Relaxed crystal structures

LuIrSn (P-62m), relaxed in r2SCAN:
{"group": "P-62m", "cell": {"a": 7.453, "c": 3.782}, "sites": [["Lu", "3f", 0.4023, 0, 0], ["Ir", "1a", 0, 0, 0], ["Ir", "2d", "1/3", "2/3", 0.5], ["Sn", "3g", 0.7354, 0, 0.5]]}

Nd3Ag4Sn4 (Immm), relaxed in r2SCAN:
{"group": "Immm", "cell": {"a": 4.666, "b": 7.386, "c": 15.527}, "sites": [["Nd", "2a", 0, 0, 0], ["Nd", "4j", 0.5, 0, 0.37], ["Ag", "8l", 0, 0.3058, 0.33], ["Sn", "4h", 0, 0.1939, 0.5], ["Sn", "4i", 0, 0, 0.2155]]}

LaPtSn (P-62m), relaxed in PBEsol:
{"group": "P-62m", "cell": {"a": 7.595, "c": 4.169}, "sites": [["La", "3f", 0.4146, 0, 0], ["Pt", "1a", 0, 0, 0], ["Pt", "2d", "1/3", "2/3", 0.5], ["Sn", "3g", 0.7508, 0, 0.5]]}

Sm3Co6Sn5 (Immm), relaxed in r2SCAN:
{"group": "Immm", "cell": {"a": 4.268, "b": 9.91, "c": 12.644}, "sites": [["Sm", "2a", 0, 0, 0], ["Sm", "4i", 0, 0, 0.317], ["Co", "4h", 0, 0.2068, 0.5], ["Co", "8l", 0, 0.2746, 0.1069], ["Sn", "2d", 0.5, 0, 0.5], ["Sn", "8l", 0, 0.3425, 0.3229]]}

Sm3Co6Sn5 (Immm), relaxed in PBEsol:
{"group": "Immm", "cell": {"a": 4.265, "b": 9.639, "c": 12.273}, "sites": [["Sm", "2a", 0, 0, 0], ["Sm", "4i", 0, 0, 0.317], ["Co", "4h", 0, 0.2, 0.5], ["Co", "8l", 0, 0.2742, 0.1063], ["Sn", "2d", 0.5, 0, 0.5], ["Sn", "8l", 0, 0.3396, 0.3225]]}

LaNi2Sn2 (I4/mmm), relaxed in r2SCAN:
{"group": "I4/mmm", "cell": {"a": 4.467, "c": 10.431}, "sites": [["La", "2a", 0, 0, 0], ["Ni", "4d", 0, 0.5, 0.25], ["Sn", "4e", 0, 0, 0.3603]]}

PrNi2Sn2 (I4/mmm), relaxed in r2SCAN:
{"group": "I4/mmm", "cell": {"a": 4.427, "c": 10.414}, "sites": [["Pr", "2a", 0, 0, 0], ["Ni", "4d", 0, 0.5, 0.25], ["Sn", "4e", 0, 0, 0.3616]]}

PrAuSn (P63mc), relaxed in r2SCAN:
{"group": "P6_3mc", "cell": {"a": 4.756, "c": 7.803}, "sites": [["Pr", "2a", 0, 0, 0], ["Au", "2b", "1/3", "2/3", 0.188], ["Sn", "2b", "1/3", "2/3", 0.7751]]}

Na2AuSn3 (P63/mmc), relaxed in r2SCAN:
{"group": "P6_3/mmc", "cell": {"a": 9.669, "c": 7.579}, "sites": [["Na", "2b", 0, 0, 0.25], ["Na", "6h", 0.4677, 0.9354, 0.25], ["Au", "4f", "1/3", "2/3", 0.537], ["Sn", "12k", 0.1711, 0.3422, 0.5542]]}

LiSmSn (P63mc), relaxed in r2SCAN:
{"group": "P6_3mc", "cell": {"a": 9.435, "c": 7.582}, "sites": [["Li", "2b", "1/3", "2/3", 0], ["Li", "6c", 0.1668, 0.8332, 0.3858], ["Sm", "2a", 0, 0, 0.1746], ["Sm", "6c", 0.4889, 0.5111, 0.6801], ["Sn", "2b", "1/3", "2/3", 0.4134], ["Sn", "6c", 0.1667, 0.8333, 0.9445]]}
